Relaxed surfaces of PuCaPb6 (Fm-3m)

Miller indices refer to the conventional cell with roughly a = 9.8 Å. A slab's termination, or an adsorbate's site, needn't be the most stable one. Unless it was free, the lattice is the bulk crystal's, which may come from another functional.

A (111) slab (2 Ca, 12 Pb and 2 Pu atoms, net moment 11.7 μB), relaxed in RPBE with the first 8 atoms held:
16
Lattice="7.0625 0 0 -3.5313 6.1163 0 0 0 23.8898" pbc="T T F"
Pb 1.766 1.019 10.503
Pb 5.297 1.019 10.503
Pu 0 4.078 10.503
Pb 3.531 4.078 10.503
Ca 0 0 13.387
Pb 3.531 0 13.387
Pb -1.766 3.058 13.387
Pb 1.766 3.058 13.387
Pb 0 1.968 7.629
Pb -1.827 5.133 7.629
Pb 1.827 5.133 7.629
Ca 3.531 2.039 7.747
Pu 3.531 2.039 16.008
Pb 0 2.066 16.308
Pb -1.742 5.083 16.308
Pb 1.742 5.083 16.308

A (111) slab (2 Ca, 12 Pb and 2 Pu atoms, net moment 11.8 μB), relaxed in RPBE with the first 8 atoms held:
16
Lattice="7.0625 0 0 -3.5313 6.1163 0 0 0 23.8898" pbc="T T F"
Pb 0 1.968 6.379
Pb -1.827 5.133 6.379
Pb 1.827 5.133 6.379
Ca 3.531 2.039 6.497
Pb 1.766 1.019 9.253
Pb 5.297 1.019 9.253
Pu 0 4.078 9.253
Pb 3.531 4.078 9.253
Ca 0 0 12.097
Pb -1.689 3.102 12.174
Pb 1.689 3.102 12.174
Pb 0 6.028 12.174
Pu 3.531 2.039 14.726
Pb 0 2.028 15.078
Pb -1.775 5.102 15.078
Pb 1.775 5.102 15.078

A (111) slab (2 Ca, 12 Pb and 2 Pu atoms, net moment 11.8 μB), relaxed in RPBE with the first 8 atoms held:
16
Lattice="7.0625 0 0 -3.5313 6.1163 0 0 0 23.8898" pbc="T T F"
Pb 0 2.066 6.332
Pb -1.742 5.083 6.332
Pb 1.742 5.083 6.332
Pu 3.531 2.039 6.631
Ca 0 0 9.253
Pb 3.531 0 9.253
Pb -1.766 3.058 9.253
Pb 1.766 3.058 9.253
Pu 0 4.078 11.983
Pb 1.707 0.986 12.23
Pb 5.355 0.986 12.23
Pb 3.531 4.145 12.23
Ca 3.531 2.039 14.933
Pb 0 2.068 15.047
Pb -1.741 5.083 15.047
Pb 1.741 5.083 15.047

A (111) slab with H added as an adsorbate (2 Ca, 1 H, 12 Pb and 2 Pu atoms, net moment 12 μB), relaxed in RPBE with the first 8 atoms held:
17
Lattice="7.0625 0 0 -3.5313 6.1163 0 0 0 23.8898" pbc="T T F"
Pb 0 1.968 6.379
Pb -1.827 5.133 6.379
Pb 1.827 5.133 6.379
Ca 3.531 2.039 6.497
Pb 1.766 1.019 9.253
Pb 5.297 1.019 9.253
Pu 0 4.078 9.253
Pb 3.531 4.078 9.253
Ca 0.014 0.053 12.101
Pb -1.75 3.149 12.147
Pb 1.711 3.123 12.212
Pb 0.021 6.039 12.213
Pu 3.494 2.029 14.865
Pb -1.737 5.048 15.011
Pb 1.744 5.101 15.038
Pb 0.047 2.019 15.124
H 1.802 1.972 16.308

A (111) slab with H added as an adsorbate (2 Ca, 1 H, 12 Pb and 2 Pu atoms, net moment 12 μB), relaxed in RPBE with the first 8 atoms held:
17
Lattice="7.0625 0 0 -3.5313 6.1163 0 0 0 23.8898" pbc="T T F"
Pb 0 1.968 6.379
Pb -1.827 5.133 6.379
Pb 1.827 5.133 6.379
Ca 3.531 2.039 6.497
Pb 1.766 1.019 9.253
Pb 5.297 1.019 9.253
Pu 0 4.078 9.253
Pb 3.531 4.078 9.253
Pb 1.784 3.247 12.008
Pb 5.25 3.113 12.217
Pb -0.044 5.986 12.168
Ca 0.034 0.181 12.276
H 0.923 1.633 13.966
Pu 3.132 1.917 14.7
Pb -1.829 4.819 15.112
Pb 1.568 5.052 15.066
Pb -0.261 1.895 15.667

A (111) slab with H added as an adsorbate (2 Ca, 1 H, 12 Pb and 2 Pu atoms, net moment 12 μB), relaxed in RPBE with the first 8 atoms held:
17
Lattice="7.0625 0 0 -3.5313 6.1163 0 0 0 23.8898" pbc="T T F"
Pb 0 2.066 6.332
Pb -1.742 5.083 6.332
Pb 1.742 5.083 6.332
Pu 3.531 2.039 6.631
Ca 0 0 9.253
Pb 3.531 0 9.253
Pb -1.766 3.058 9.253
Pb 1.766 3.058 9.253
Pu 0.012 4.071 12.002
Pb 5.306 1.014 12.135
Pb 1.716 0.982 12.253
Pb 3.539 4.139 12.253
Pb 0.02 2.038 15.001
Ca 3.537 2.035 14.997
Pb -1.731 5.077 15.028
Pb 1.777 5.08 15.001
H 1.789 3.045 16.032

A (111) slab with CO added as an adsorbate (1 C, 2 Ca, 1 O, 12 Pb and 2 Pu atoms, net moment 12.1 μB), relaxed in RPBE with the first 8 atoms held:
18
Lattice="7.0625 0 0 -3.5313 6.1163 0 0 0 23.8898" pbc="T T F"
Pb 0 1.968 6.379
Pb -1.827 5.133 6.379
Pb 1.827 5.133 6.379
Ca 3.531 2.039 6.497
Pb 1.766 1.019 9.253
Pb 5.297 1.019 9.253
Pu 0 4.078 9.253
Pb 3.531 4.078 9.253
Ca 0 0 12.093
Pb -1.682 3.106 12.183
Pb 1.683 3.106 12.181
Pb 0.001 6.021 12.183
Pu 3.538 2.038 14.764
Pb 0.004 2.034 15.074
Pb -1.766 5.099 15.079
Pb 1.773 5.098 15.073
C 3.699 2.003 17.264
O 3.767 1.988 18.418
